Relaxed structures from a DFT study of the Si-terminated fluorite CoSi2(111) / about 5 Å of melt-quenched TaN / Si-terminated fluorite CoSi2(111) junction

They can include metastable forms and reference structures, such as a clean host or a free molecule. Learned potentials proposed many of the starting structures, and made any amorphous part.

One of the parted halves (18 Co and 36 Si atoms), relaxed in r2SCAN with the first 36 atoms held:
54
Lattice="7.5173 0 0 1.8793 9.7653 0 0 0 42" pbc="T T F"
Si 1.726 3.207 30.154
Si 5.484 3.207 30.154
Si 3.605 6.462 30.154
Si 7.364 6.462 30.154
Si 5.484 9.717 30.154
Si 9.243 9.717 30.154
Co 3.605 2.122 30.921
Co 7.364 2.122 30.921
Co 1.726 5.377 30.921
Co 5.484 5.377 30.921
Co 3.605 8.632 30.921
Co 7.364 8.632 30.921
Si 1.726 1.037 31.688
Si 5.484 1.037 31.688
Si 3.605 4.292 31.688
Si 7.364 4.292 31.688
Si 1.726 7.547 31.688
Si 5.484 7.547 31.688
Si 3.605 2.122 33.223
Si 7.364 2.122 33.223
Si 1.726 5.377 33.223
Si 5.484 5.377 33.223
Si 3.605 8.632 33.223
Si 7.364 8.632 33.223
Co 1.726 1.037 33.99
Co 5.484 1.037 33.99
Co 3.605 4.292 33.99
Co 7.364 4.292 33.99
Co 1.726 7.547 33.99
Co 5.484 7.547 33.99
Si 1.726 3.207 34.757
Si 5.484 3.207 34.757
Si 3.605 6.462 34.757
Si 7.364 6.462 34.757
Si 5.484 9.717 34.757
Si 9.243 9.717 34.757
Si 1.725 1.034 27.193
Si 5.484 1.033 27.194
Si 3.604 4.289 27.193
Si 7.363 4.289 27.193
Si 1.725 7.544 27.193
Si 5.484 7.544 27.192
Co 1.725 3.201 27.85
Co 5.483 3.201 27.85
Co 3.604 6.457 27.85
Co 7.363 6.457 27.85
Co 5.483 9.711 27.851
Co 9.242 9.711 27.851
Si 3.603 2.116 28.625
Si 7.362 2.117 28.625
Si 1.724 5.371 28.625
Si 5.482 5.372 28.625
Si 3.603 8.626 28.626
Si 7.362 8.627 28.625
